Relaxed structures from a DFT study of these cases:
- bis(ethylcyclopentadienyl)ruthenium adsorbed on a full inhibitor layer of acetic acid (bound by AcOH → C2H3O* + O* + ½ H2; 3.9 per nm²) on bare Mo(110)
- the reaction Ru(EtCp)2 → C14H17Ru* + H* (by C-H scission; Ru(EtCp)2 = bis(ethylcyclopentadienyl)ruthenium) at a full inhibitor layer of acetic acid (bound by AcOH → C2H3O* + O* + ½ H2; 3.9 per nm²) on bare Mo(110)
- the reaction Ru(EtCp)2 → Ru(EtCp)* + EtCp* (Ru(EtCp)2 = bis(ethylcyclopentadienyl)ruthenium) at a full inhibitor layer of acetic acid (bound by AcOH → C2H3O* + O* + ½ H2; 3.9 per nm²) on bare Mo(110)
- the reaction [C2H3O]* + Ru(EtCp)2 → EtCp* + [C2H3O]Ru(EtCp)* (Ru(EtCp)2 = bis(ethylcyclopentadienyl)ruthenium) at a full inhibitor layer of acetic acid (bound by AcOH → C2H3O* + O* + ½ H2; 3.9 per nm²) on bare Mo(110)
- bis(ethylcyclopentadienyl)ruthenium adsorbed on a full inhibitor layer of acetic acid (bound by AcOH → C2H3O* + O* + ½ H2; 3.9 per nm²), less one molecule per cell, on bare Mo(110)
- the reaction Ru(EtCp)2 → C14H17Ru* + H* (by C-H scission; Ru(EtCp)2 = bis(ethylcyclopentadienyl)ruthenium) at a full inhibitor layer of acetic acid (bound by AcOH → C2H3O* + O* + ½ H2; 3.9 per nm²), less one molecule per cell, on bare Mo(110)

They can include metastable forms and reference structures, such as a clean host or a free molecule. Learned potentials proposed many of the starting structures, and made any amorphous part.

A slab (C12H18Mo88O12), relaxed in r2SCAN+rVV10 with the first 44 atoms held:
130
Lattice="12.9631 0 0 -6.1003 11.8623 0 0 0 25" pbc="T T F"
Mo 6.482 0 6
Mo 9.15 0.539 6
Mo 11.819 1.078 6
Mo 1.525 1.618 6
Mo 4.194 2.157 6
Mo 6.863 2.696 6
Mo 9.532 3.235 6
Mo -0.762 3.774 6
Mo 1.906 4.314 6
Mo 4.575 4.853 6
Mo 7.244 5.392 6
Mo -3.05 5.931 6
Mo -0.381 6.47 6
Mo 2.288 7.01 6
Mo 4.957 7.549 6
Mo 7.625 8.088 6
Mo -2.669 8.627 6
Mo 0 9.166 6
Mo 2.669 9.706 6
Mo 5.338 10.245 6
Mo -4.957 10.784 6
Mo -2.288 11.323 6
Mo 0 0 8.223
Mo 2.669 0.539 8.223
Mo 5.338 1.078 8.223
Mo 8.007 1.618 8.223
Mo 10.676 2.157 8.223
Mo 0.381 2.696 8.223
Mo 3.05 3.235 8.223
Mo 5.719 3.774 8.223
Mo 8.388 4.314 8.223
Mo -1.906 4.853 8.223
Mo 0.763 5.392 8.223
Mo 3.431 5.931 8.223
Mo 6.1 6.47 8.223
Mo 8.769 7.01 8.223
Mo -1.525 7.549 8.223
Mo 1.144 8.088 8.223
Mo 3.813 8.627 8.223
Mo 6.482 9.166 8.223
Mo -3.813 9.706 8.223
Mo -1.144 10.245 8.223
Mo 1.525 10.784 8.223
Mo 4.194 11.323 8.223
Mo 1.53 1.632 10.418
Mo -0.778 3.747 10.45
Mo 1.902 4.295 10.448
Mo 4.59 4.854 10.431
Mo 7.251 5.434 10.445
Mo 9.895 5.935 10.437
Mo 2.318 6.996 10.439
Mo 0.025 9.148 10.394
Mo 9.144 0.575 10.502
Mo 11.82 1.076 10.493
Mo 4.197 2.164 10.478
Mo 6.852 2.696 10.455
Mo 9.49 3.269 10.456
Mo -0.374 6.462 10.464
Mo 4.98 7.572 10.488
Mo 7.629 8.107 10.459
Mo -2.642 8.641 10.5
Mo 2.684 9.727 10.453
Mo 5.334 10.277 10.476
Mo -4.93 10.801 10.468
Mo -2.292 11.327 10.469
Mo 0.367 11.839 10.462
Mo -0.003 0.167 12.637
Mo 3.079 3.175 12.623
Mo 5.768 3.891 12.594
Mo 0.79 5.405 12.565
Mo 3.394 5.933 12.609
Mo -1.533 7.571 12.638
Mo 1.183 8.092 12.614
Mo 3.87 8.656 12.628
Mo 1.516 10.718 12.647
Mo 2.672 0.617 12.681
Mo 5.253 1.087 12.709
Mo 7.997 1.579 12.664
Mo 10.666 2.257 12.712
Mo 0.42 2.732 12.686
Mo 8.418 4.271 12.671
Mo -1.819 4.895 12.652
Mo 6.066 6.476 12.665
Mo 8.834 7.07 12.707
Mo 6.566 9.294 12.663
Mo -3.901 9.789 12.71
Mo -1.054 10.246 12.727
Mo 4.224 11.284 12.829
O 1.84 6.542 13.824
O 4.505 7.093 13.791
O 8.693 0.04 13.883
O 9.067 2.773 13.892
O -0.25 4.284 13.851
O 4.977 9.727 13.882
O 9.387 5.555 14.149
O 7.179 7.645 14.081
C -2.407 6.343 14.212
O -0.382 8.642 14.166
C -1.982 11.424 14.248
O 11.697 0.195 14.293
C 11.97 1.558 14.26
C 5.44 2.476 14.315
O 4.486 3.456 14.264
C 8.121 8.66 14.275
C 0.641 9.579 14.268
O -3.377 11.181 14.259
H 7.072 1.859 15.591
C -0.582 2.005 15.639
C 6.242 2.566 15.583
C -1.904 6.413 15.622
H 5.604 0.05 15.74
H -0.26 3.042 15.667
H 6.65 3.576 15.701
H -0.904 6.839 15.659
C 8.317 8.892 15.742
C 1.136 9.694 15.678
C -1.555 11.68 15.665
H 1.823 10.535 15.779
H 1.674 8.774 15.932
H -3.74 9.46 15.937
H 0.219 1.361 16.018
H -1.876 5.401 16.039
H 3.963 0.636 16.1
H 7.463 9.459 16.128
H -2.569 7.018 16.246
H 11.514 1.883 16.299
H 8.347 7.935 16.269
H -1.756 10.782 16.262
H 5.595 2.376 16.446
H 0.309 9.802 16.383

A slab (C26H36Mo88O12Ru, net moment 0.9 μB), relaxed in r2SCAN+rVV10 with the first 44 atoms held:
163
Lattice="12.9631 0 0 -6.1003 11.8623 0 0 0 27.5" pbc="T T F"
Mo 6.482 0 6
Mo 9.15 0.539 6
Mo 11.819 1.078 6
Mo 1.525 1.618 6
Mo 4.194 2.157 6
Mo 6.863 2.696 6
Mo 9.532 3.235 6
Mo -0.762 3.774 6
Mo 1.906 4.314 6
Mo 4.575 4.853 6
Mo 7.244 5.392 6
Mo -3.05 5.931 6
Mo -0.381 6.47 6
Mo 2.288 7.01 6
Mo 4.957 7.549 6
Mo 7.625 8.088 6
Mo -2.669 8.627 6
Mo 0 9.166 6
Mo 2.669 9.706 6
Mo 5.338 10.245 6
Mo -4.957 10.784 6
Mo -2.288 11.323 6
Mo 0 0 8.223
Mo 2.669 0.539 8.223
Mo 5.338 1.078 8.223
Mo 8.007 1.618 8.223
Mo 10.676 2.157 8.223
Mo 0.381 2.696 8.223
Mo 3.05 3.235 8.223
Mo 5.719 3.774 8.223
Mo 8.388 4.314 8.223
Mo -1.906 4.853 8.223
Mo 0.763 5.392 8.223
Mo 3.431 5.931 8.223
Mo 6.1 6.47 8.223
Mo 8.769 7.01 8.223
Mo -1.525 7.549 8.223
Mo 1.144 8.088 8.223
Mo 3.813 8.627 8.223
Mo 6.482 9.166 8.223
Mo -3.813 9.706 8.223
Mo -1.144 10.245 8.223
Mo 1.525 10.784 8.223
Mo 4.194 11.323 8.223
Mo 1.542 1.639 10.446
Mo 9.479 3.285 10.429
Mo 4.59 4.848 10.423
Mo 7.239 5.432 10.448
Mo 9.889 5.939 10.431
Mo 2.323 6.989 10.43
Mo 0.03 9.139 10.378
Mo 9.15 0.58 10.514
Mo 11.825 1.093 10.485
Mo 4.212 2.141 10.451
Mo 6.847 2.69 10.452
Mo -0.778 3.757 10.452
Mo 1.887 4.293 10.453
Mo -0.381 6.463 10.457
Mo 4.979 7.573 10.496
Mo 7.621 8.111 10.464
Mo -2.648 8.638 10.498
Mo 2.695 9.734 10.46
Mo 5.337 10.287 10.495
Mo -4.919 10.811 10.486
Mo -2.291 11.309 10.462
Mo 0.372 11.831 10.459
Mo 0.015 0.142 12.564
Mo 10.693 2.208 12.65
Mo 3.082 3.205 12.624
Mo 5.73 3.864 12.619
Mo 8.413 4.271 12.635
Mo 0.788 5.4 12.567
Mo 3.398 5.938 12.602
Mo -1.528 7.555 12.629
Mo 1.196 8.078 12.586
Mo 3.88 8.632 12.62
Mo 1.522 10.704 12.638
Mo 5.262 1.059 12.67
Mo 7.979 1.552 12.662
Mo -1.821 4.909 12.656
Mo 6.067 6.451 12.679
Mo 8.829 7.08 12.723
Mo 6.591 9.268 12.683
Mo -3.881 9.787 12.725
Mo -1.042 10.213 12.681
Mo 2.669 0.635 12.777
Mo 0.441 2.796 12.831
Mo 4.294 11.291 12.908
O 9.039 2.783 13.823
O 1.849 6.551 13.813
O 4.506 7.08 13.806
O 8.675 0.003 13.901
O -0.341 4.371 13.91
O 4.971 9.69 13.904
O 9.441 5.467 14.128
O 7.175 7.655 14.095
O -0.377 8.616 14.144
C -2.488 6.408 14.223
C 0.679 9.515 14.244
C -1.919 11.356 14.213
C 5.545 2.401 14.295
C 8.157 8.637 14.293
O -3.306 11.113 14.306
O 11.896 0.13 14.419
C 11.26 1.297 14.426
O 4.512 3.348 14.36
Ru 2.399 2.688 14.901
H 7.212 1.771 15.511
C 6.383 2.48 15.538
H -0.251 11.659 15.532
C 1.216 9.556 15.645
C -1.331 11.557 15.577
H 6.797 3.486 15.661
C -2.063 6.537 15.656
C 10.685 1.636 15.772
H -0.291 3.282 15.775
H -1.402 7.388 15.806
H 1.753 8.619 15.835
C 8.395 8.848 15.754
H 1.913 10.386 15.76
H 9.735 1.094 15.853
H 10.46 2.696 15.868
H -1.522 5.625 15.936
H 0.949 5.711 15.877
H -3.588 9.283 15.935
H 4.36 0.592 16.034
H 5.452 5.698 16.005
H 4.222 8.042 15.994
H 0.597 0.72 16.067
H 7.64 9.536 16.15
C 0.662 2.971 16.16
H -1.584 10.699 16.213
C 1.129 1.624 16.323
H -2.938 6.621 16.306
H 8.285 7.907 16.297
H 5.767 2.27 16.42
H 0.417 9.64 16.384
H 2.576 5.787 16.513
H 11.343 1.297 16.575
C 1.671 3.871 16.636
H 5.501 10.113 16.569
C 1.585 5.358 16.691
C 2.419 1.69 16.922
C 5.961 6.14 16.852
C 4.469 8.264 17.037
H 3.802 10.323 16.951
C 2.755 3.065 17.085
H 2.999 0.842 17.239
C 4.699 9.762 17.219
H 7.577 4.725 17.325
H 3.699 3.453 17.443
C 5.609 7.405 17.45
C 7.048 5.647 17.524
H 3.587 7.963 17.627
C 1.039 5.845 18.036
H 0.959 6.934 18.043
H 0.045 5.432 18.227
H 4.95 10.011 18.252
C 6.526 7.654 18.522
C 7.401 6.599 18.579
H 1.69 5.546 18.859
H 6.522 8.519 19.168
H 8.214 6.473 19.281

A slab (C24H33Mo88O10Ru), relaxed in r2SCAN+rVV10 with the first 44 atoms held:
156
Lattice="12.9631 0 0 -6.1003 11.8623 0 0 0 27.5" pbc="T T F"
Mo 6.482 0 6
Mo 9.15 0.539 6
Mo 11.819 1.078 6
Mo 1.525 1.618 6
Mo 4.194 2.157 6
Mo 6.863 2.696 6
Mo 9.532 3.235 6
Mo -0.762 3.774 6
Mo 1.906 4.314 6
Mo 4.575 4.853 6
Mo 7.244 5.392 6
Mo -3.05 5.931 6
Mo -0.381 6.47 6
Mo 2.288 7.01 6
Mo 4.957 7.549 6
Mo 7.625 8.088 6
Mo -2.669 8.627 6
Mo 0 9.166 6
Mo 2.669 9.706 6
Mo 5.338 10.245 6
Mo -4.957 10.784 6
Mo -2.288 11.323 6
Mo 0 0 8.223
Mo 2.669 0.539 8.223
Mo 5.338 1.078 8.223
Mo 8.007 1.618 8.223
Mo 10.676 2.157 8.223
Mo 0.381 2.696 8.223
Mo 3.05 3.235 8.223
Mo 5.719 3.774 8.223
Mo 8.388 4.314 8.223
Mo -1.906 4.853 8.223
Mo 0.763 5.392 8.223
Mo 3.431 5.931 8.223
Mo 6.1 6.47 8.223
Mo 8.769 7.01 8.223
Mo -1.525 7.549 8.223
Mo 1.144 8.088 8.223
Mo 3.813 8.627 8.223
Mo 6.482 9.166 8.223
Mo -3.813 9.706 8.223
Mo -1.144 10.245 8.223
Mo 1.525 10.784 8.223
Mo 4.194 11.323 8.223
Mo 1.89 4.322 10.437
Mo 9.902 5.912 10.42
Mo 2.31 7.024 10.448
Mo 0.021 9.157 10.364
Mo 5.345 10.264 10.425
Mo 0.389 11.826 10.42
Mo 9.161 0.556 10.497
Mo 11.838 1.066 10.471
Mo 1.534 1.62 10.465
Mo 4.176 2.164 10.472
Mo 6.853 2.712 10.472
Mo 9.52 3.249 10.513
Mo -0.754 3.747 10.456
Mo 4.604 4.858 10.456
Mo 7.262 5.414 10.473
Mo -0.388 6.466 10.461
Mo 4.974 7.551 10.492
Mo 7.612 8.1 10.49
Mo -2.654 8.626 10.482
Mo 2.679 9.71 10.451
Mo -4.911 10.785 10.455
Mo -2.279 11.341 10.486
Mo 12.927 0.058 12.594
Mo 3.079 3.269 12.614
Mo 5.721 3.821 12.606
Mo 0.76 5.425 12.563
Mo -1.506 7.622 12.596
Mo 1.128 8.085 12.629
Mo 3.917 8.715 12.596
Mo -1.125 10.266 12.64
Mo 1.453 10.709 12.568
Mo 2.643 0.586 12.743
Mo 5.4 1.093 12.667
Mo 7.927 1.558 12.695
Mo 10.631 2.232 12.685
Mo 0.236 2.779 12.703
Mo 8.379 4.303 12.72
Mo -1.848 4.897 12.663
Mo 3.373 5.9 12.675
Mo 8.881 6.996 12.728
Mo 6.602 9.226 12.657
Mo -3.901 9.777 12.684
Mo 4.17 11.265 12.69
Mo 6.043 6.488 12.767
O 1.827 6.609 13.818
O 4.418 7.17 13.8
O 2.573 11.835 13.798
O 9.059 2.745 13.879
O -0.262 4.362 13.905
O 11.414 0.565 14.133
C -0.55 1.519 14.233
C 4.578 2.369 14.154
O 9.544 5.434 14.207
C -2.434 6.427 14.183
C 8.036 8.264 14.233
O 3.221 2.028 14.287
O 6.677 7.92 14.254
C -2.095 10.98 14.334
O -3.456 11.064 14.352
H 5.999 3.67 15.166
C 5.107 3.062 15.383
H 2.887 9.489 15.351
C -1.845 6.678 15.539
C -0.122 1.746 15.648
H -1.282 7.615 15.555
C 8.456 8.637 15.628
H 0.735 2.418 15.692
H -3.458 8.912 15.682
C -1.506 11.225 15.691
H -0.417 11.238 15.675
H 7.532 1.003 15.817
H 4.344 3.71 15.826
H -1.156 5.863 15.786
H 1.101 7.552 15.921
H 7.854 9.473 15.998
H 4.209 0.3 16.107
H 0.151 0.793 16.113
H 5.43 2.324 16.127
H -0.947 2.188 16.218
C 2.173 9.501 16.165
H 4.368 6.276 16.326
H -2.629 6.72 16.299
H 5.415 7.666 16.304
H 8.276 7.779 16.285
H 6.81 5.639 16.401
H -1.825 10.419 16.363
H 3.627 11.784 16.44
C 1.222 8.476 16.467
H 8.555 2.095 16.745
C 7.993 1.16 16.794
C 5.079 6.841 16.935
C 2.057 10.543 17.142
C 2.8 11.843 17.153
C 6.273 5.956 17.301
H 7.198 1.274 17.536
C 0.504 8.883 17.636
H 5.956 5.061 17.842
H 6.976 6.494 17.941
C 1.019 10.151 18.05
H 9.338 0.147 18.142
C 4.382 7.388 18.136
H -0.284 8.327 18.123
Ru 2.613 8.668 18.128
H 5.432 9.333 18.486
H 2.879 5.807 18.631
C 4.684 8.621 18.802
C 3.335 6.755 18.879
H 0.681 10.724 18.901
C 3.827 8.747 19.938
C 2.989 7.591 19.985
H 3.813 9.569 20.638
H 2.232 7.385 20.726

A slab (C24H33Mo88O10Ru), relaxed in r2SCAN+rVV10 with the first 44 atoms held:
156
Lattice="12.9631 0 0 -6.1003 11.8623 0 0 0 27.5" pbc="T T F"
Mo 6.482 0 6
Mo 9.15 0.539 6
Mo 11.819 1.078 6
Mo 1.525 1.618 6
Mo 4.194 2.157 6
Mo 6.863 2.696 6
Mo 9.532 3.235 6
Mo -0.762 3.774 6
Mo 1.906 4.314 6
Mo 4.575 4.853 6
Mo 7.244 5.392 6
Mo -3.05 5.931 6
Mo -0.381 6.47 6
Mo 2.288 7.01 6
Mo 4.957 7.549 6
Mo 7.625 8.088 6
Mo -2.669 8.627 6
Mo 0 9.166 6
Mo 2.669 9.706 6
Mo 5.338 10.245 6
Mo -4.957 10.784 6
Mo -2.288 11.323 6
Mo 0 0 8.223
Mo 2.669 0.539 8.223
Mo 5.338 1.078 8.223
Mo 8.007 1.618 8.223
Mo 10.676 2.157 8.223
Mo 0.381 2.696 8.223
Mo 3.05 3.235 8.223
Mo 5.719 3.774 8.223
Mo 8.388 4.314 8.223
Mo -1.906 4.853 8.223
Mo 0.763 5.392 8.223
Mo 3.431 5.931 8.223
Mo 6.1 6.47 8.223
Mo 8.769 7.01 8.223
Mo -1.525 7.549 8.223
Mo 1.144 8.088 8.223
Mo 3.813 8.627 8.223
Mo 6.482 9.166 8.223
Mo -3.813 9.706 8.223
Mo -1.144 10.245 8.223
Mo 1.525 10.784 8.223
Mo 4.194 11.323 8.223
Mo 1.89 4.323 10.429
Mo 9.902 5.913 10.419
Mo 0.021 9.156 10.363
Mo 5.339 10.26 10.432
Mo 0.388 11.825 10.422
Mo 9.161 0.555 10.5
Mo 11.837 1.064 10.473
Mo 1.534 1.619 10.462
Mo 4.176 2.163 10.47
Mo 6.855 2.713 10.471
Mo 9.52 3.249 10.512
Mo -0.756 3.745 10.451
Mo 4.605 4.858 10.455
Mo 7.265 5.413 10.468
Mo -0.387 6.466 10.46
Mo 2.314 7.026 10.451
Mo 4.973 7.553 10.499
Mo 7.611 8.101 10.487
Mo -2.654 8.628 10.48
Mo 2.681 9.709 10.459
Mo -4.911 10.786 10.456
Mo -2.282 11.341 10.483
Mo 12.922 0.057 12.594
Mo 3.075 3.273 12.607
Mo 5.728 3.82 12.603
Mo 0.761 5.422 12.558
Mo -1.509 7.63 12.596
Mo 1.124 8.081 12.625
Mo 3.909 8.721 12.636
Mo -1.123 10.266 12.642
Mo 1.446 10.712 12.569
Mo 5.39 1.091 12.662
Mo 7.927 1.567 12.69
Mo 10.634 2.234 12.688
Mo 0.248 2.782 12.691
Mo 8.385 4.304 12.719
Mo -1.845 4.895 12.659
Mo 3.375 5.897 12.667
Mo 8.889 6.995 12.726
Mo 6.605 9.22 12.655
Mo -3.899 9.775 12.679
Mo 4.166 11.262 12.703
Mo 2.645 0.592 12.751
Mo 6.05 6.482 12.762
O 1.817 6.597 13.818
O 4.439 7.125 13.813
O 2.557 11.85 13.789
O 9.059 2.747 13.883
O -0.259 4.359 13.901
O 11.412 0.603 14.118
C 4.577 2.388 14.139
C -0.52 1.526 14.223
O 9.551 5.444 14.212
C -2.414 6.422 14.18
C 8.044 8.267 14.231
O 3.219 2.056 14.293
O 6.687 7.911 14.258
O -3.434 11.056 14.341
C -2.061 11.067 14.318
H 5.981 3.759 15.091
C 5.134 3.098 15.348
H 2.612 7.948 15.379
C -1.797 6.652 15.528
H -1.154 7.538 15.516
H 5.078 9.047 15.521
C -0.078 1.735 15.637
C 8.472 8.627 15.627
H -0.439 11.61 15.633
H 0.786 2.4 15.676
H -3.448 8.928 15.672
C 2.842 8.947 15.716
C -1.511 11.419 15.67
H 4.363 3.705 15.832
H -1.175 5.788 15.785
C 4.153 9.533 15.794
H 7.854 9.441 16.021
H 4.066 0.425 16.085
H 0.2 0.776 16.09
H 5.535 2.376 16.07
H -0.891 2.179 16.222
H 7.725 1.007 16.257
H -2.565 6.779 16.293
H 8.321 7.752 16.27
H 0.843 9.748 16.32
C 1.911 9.895 16.251
H -1.693 10.576 16.349
C 4.011 10.824 16.389
H 5.442 6.977 16.464
H 4.808 11.528 16.573
C 2.63 11.065 16.657
H 6.083 5.435 17.042
C 8.157 0.499 17.131
C 5.702 6.408 17.358
H 8.976 1.14 17.469
H 3.677 5.766 17.729
Ru 3.325 9.309 17.801
H 6.517 6.929 17.864
H 0.205 11.56 17.949
C 7.113 0.374 18.235
C 4.496 6.246 18.275
H 6.672 1.345 18.468
C 3.983 7.522 18.869
H 1.784 7.138 18.988
H 4.753 5.567 19.098
H 1.469 11.836 19.142
C 2.615 7.796 19.193
H 5.82 8.765 19.212
C 4.751 8.651 19.308
C 2.539 9.077 19.821
C 3.863 9.606 19.893
H 1.641 9.554 20.182
H 4.146 10.559 20.315

A slab (C24H33Mo88O10Ru), relaxed in r2SCAN+rVV10 with the first 44 atoms held:
156
Lattice="12.9631 0 0 -6.1003 11.8623 0 0 0 27.5" pbc="T T F"
Mo 6.482 0 6
Mo 9.15 0.539 6
Mo 11.819 1.078 6
Mo 1.525 1.618 6
Mo 4.194 2.157 6
Mo 6.863 2.696 6
Mo 9.532 3.235 6
Mo -0.762 3.774 6
Mo 1.906 4.314 6
Mo 4.575 4.853 6
Mo 7.244 5.392 6
Mo -3.05 5.931 6
Mo -0.381 6.47 6
Mo 2.288 7.01 6
Mo 4.957 7.549 6
Mo 7.625 8.088 6
Mo -2.669 8.627 6
Mo 0 9.166 6
Mo 2.669 9.706 6
Mo 5.338 10.245 6
Mo -4.957 10.784 6
Mo -2.288 11.323 6
Mo 0 0 8.223
Mo 2.669 0.539 8.223
Mo 5.338 1.078 8.223
Mo 8.007 1.618 8.223
Mo 10.676 2.157 8.223
Mo 0.381 2.696 8.223
Mo 3.05 3.235 8.223
Mo 5.719 3.774 8.223
Mo 8.388 4.314 8.223
Mo -1.906 4.853 8.223
Mo 0.763 5.392 8.223
Mo 3.431 5.931 8.223
Mo 6.1 6.47 8.223
Mo 8.769 7.01 8.223
Mo -1.525 7.549 8.223
Mo 1.144 8.088 8.223
Mo 3.813 8.627 8.223
Mo 6.482 9.166 8.223
Mo -3.813 9.706 8.223
Mo -1.144 10.245 8.223
Mo 1.525 10.784 8.223
Mo 4.194 11.323 8.223
Mo 1.883 4.329 10.422
Mo 4.607 4.844 10.423
Mo 7.27 5.406 10.449
Mo 0.033 9.138 10.398
Mo 5.339 10.264 10.421
Mo -4.914 10.796 10.449
Mo 0.385 11.827 10.42
Mo 9.16 0.552 10.498
Mo 11.837 1.075 10.467
Mo 1.527 1.629 10.454
Mo 4.174 2.158 10.457
Mo 6.854 2.698 10.459
Mo 9.518 3.246 10.512
Mo -0.767 3.763 10.463
Mo 9.896 5.931 10.456
Mo -0.375 6.495 10.487
Mo 2.331 7.014 10.458
Mo 4.984 7.54 10.466
Mo 7.617 8.108 10.461
Mo -2.645 8.64 10.493
Mo 2.675 9.686 10.471
Mo -2.281 11.338 10.491
Mo -0.033 0.073 12.564
Mo 3.071 3.272 12.572
Mo 5.729 3.802 12.586
Mo 0.768 5.435 12.562
Mo 3.384 5.9 12.633
Mo -1.488 7.614 12.638
Mo 3.965 8.713 12.613
Mo 6.591 9.22 12.584
Mo 1.449 10.76 12.576
Mo 2.644 0.629 12.743
Mo 5.379 1.087 12.67
Mo 7.934 1.575 12.696
Mo 10.629 2.246 12.682
Mo 0.225 2.789 12.706
Mo 8.392 4.267 12.697
Mo -1.871 4.937 12.681
Mo 6.064 6.438 12.658
Mo 8.835 7.061 12.734
Mo -3.884 9.779 12.712
Mo -1.131 10.281 12.676
Mo 4.199 11.298 12.685
Mo 1.078 8.099 12.963
H 2.408 9.356 13.51
O 8.703 0.017 13.798
O 4.517 7.099 13.768
O 9.078 2.75 13.895
O -0.275 4.366 13.901
O 1.922 6.401 13.873
C 4.563 2.427 14.122
O 7.097 7.676 14.093
O 11.46 0.516 14.163
C -0.546 1.508 14.227
O 9.442 5.468 14.189
C -2.525 6.454 14.203
O 3.203 2.111 14.286
C 8.106 8.626 14.265
O -3.464 11.109 14.321
C -2.084 11.166 14.332
H 5.958 3.847 15.032
H 5.128 9.409 15.01
C 1.021 8.567 15.104
C 5.116 3.183 15.307
H 1.048 10.799 15.313
C -0.058 1.732 15.626
H 0.794 2.413 15.64
C -2.082 6.757 15.599
H -1.53 7.697 15.646
H 5.478 0.091 15.729
C 8.315 8.893 15.728
C -1.65 11.606 15.701
H 4.336 3.796 15.767
C 0.96 9.835 15.791
H -1.415 5.96 15.943
H -3.638 9.242 15.93
H 1.045 6.514 16.004
C 4.791 9.199 16.018
H 3.78 0.526 16.066
H 0.246 0.776 16.068
H 5.525 2.491 16.053
H 4.909 6.976 16.137
H 7.615 9.665 16.064
H -0.862 2.159 16.235
C 0.986 7.58 16.159
H -2.943 6.805 16.269
H 8.108 7.987 16.302
H -1.734 10.745 16.374
C 4.694 7.911 16.627
Ru 2.697 8.851 16.635
H 4.372 11.25 16.794
H 7.205 0.553 17.013
C 4.403 10.185 16.97
C 0.775 9.645 17.2
C 0.785 8.227 17.416
H 4.535 5.276 17.806
H 2.829 5.724 17.795
C 7.413 0.137 18.001
C 4.253 8.089 17.973
H 2.388 11.832 18.055
C 4.068 9.498 18.178
C 0.552 10.699 18.241
H -0.522 10.917 18.297
C 3.719 5.657 18.424
H 0.674 7.74 18.375
H 7.141 0.889 18.744
C 4.068 7.022 19.006
H 3.733 9.953 19.099
H 3.536 4.929 19.215
H 0.824 10.287 19.218
H 4.989 6.94 19.596
H 3.288 7.342 19.704
